Relaxed crystal structures

Nd2IrCu (P21/m), relaxed in r2SCAN:
{"group": "P2_1/m", "cell": {"a": 5.737, "b": 4.386, "c": 7.907, "beta": 110.68}, "sites": [["Nd", "2e", 0.2185, 0.25, 0.4366], ["Nd", "2e", 0.2274, 0.25, 0.9249], ["Ir", "2e", 0.6492, 0.25, 0.2843], ["Cu", "2e", 0.6456, 0.25, 0.7872]]}

HoIrCu (Imma), relaxed in r2SCAN:
{"group": "Imma", "cell": {"a": 4.901, "b": 5.513, "c": 7.408}, "sites": [["Ho", "4e", 0, 0.25, 0.6236], ["Ir", "4a", 0, 0, 0], ["Cu", "4c", 0.25, 0.25, 0.25]]}

Cu (Pm-3m), no spin, relaxed in r2SCAN:
{"group": "Pm-3m", "cell": {"a": 7.126}, "sites": [["Cu", "1b", 0.5, 0.5, 0.5], ["Cu", "3c", 0, 0.5, 0.5], ["Cu", "3d", 0.5, 0, 0], ["Cu", "12i", 0, 0.247, 0.247], ["Cu", "12j", 0.5, 0.2491, 0.2491]]}

IrCuB (Fdd2), relaxed in r2SCAN:
{"group": "Fdd2", "cell": {"a": 8.678, "b": 9.938, "c": 6.507}, "sites": [["Ir", "16b", 0.0156, 0.1369, 0], ["Cu", "16b", 0.0853, 0.1145, 0.5873], ["B", "16b", 0.0594, 0.2322, 0.2734]]}

CeIrCu (Imma), relaxed in r2SCAN:
{"group": "Imma", "cell": {"a": 4.869, "b": 5.624, "c": 7.626}, "sites": [["Ce", "4e", 0, 0.25, 0.633], ["Ir", "4a", 0, 0, 0], ["Cu", "4c", 0.25, 0.25, 0.25]]}

LiIrCu (C2/m), relaxed in r2SCAN:
{"group": "C2/m", "cell": {"a": 4.472, "b": 7.912, "c": 4.478, "beta": 107.57}, "sites": [["Li", "4g", 0, 0.3309, 0], ["Ir", "4h", 0, 0.166, 0.5], ["Cu", "2a", 0, 0, 0], ["Cu", "2d", 0, 0.5, 0.5]]}

IrCuZn (C2/m), relaxed in r2SCAN:
{"group": "C2/m", "cell": {"a": 4.621, "b": 7.984, "c": 4.562, "beta": 110.52}, "sites": [["Zn", "4g", 0, 0.3308, 0], ["Ir", "4h", 0, 0.1647, 0.5], ["Cu", "2a", 0, 0, 0], ["Cu", "2d", 0, 0.5, 0.5]]}

IrCuAl2 (Cmme), relaxed in r2SCAN:
{"group": "Cmme", "cell": {"a": 5.071, "b": 8.055, "c": 5.204}, "sites": [["Ir", "4g", 0, 0.25, 0.3195], ["Cu", "4a", 0.25, 0, 0], ["Al", "4b", 0.25, 0, 0.5], ["Al", "4g", 0, 0.25, 0.8279]]}

CuAl2 (I4/mcm), relaxed in PBEsol:
{"group": "I4/mcm", "cell": {"a": 5.995, "c": 4.826}, "sites": [["Cu", "4a", 0, 0, 0.25], ["Al", "8h", 0.1593, 0.6593, 0]]}
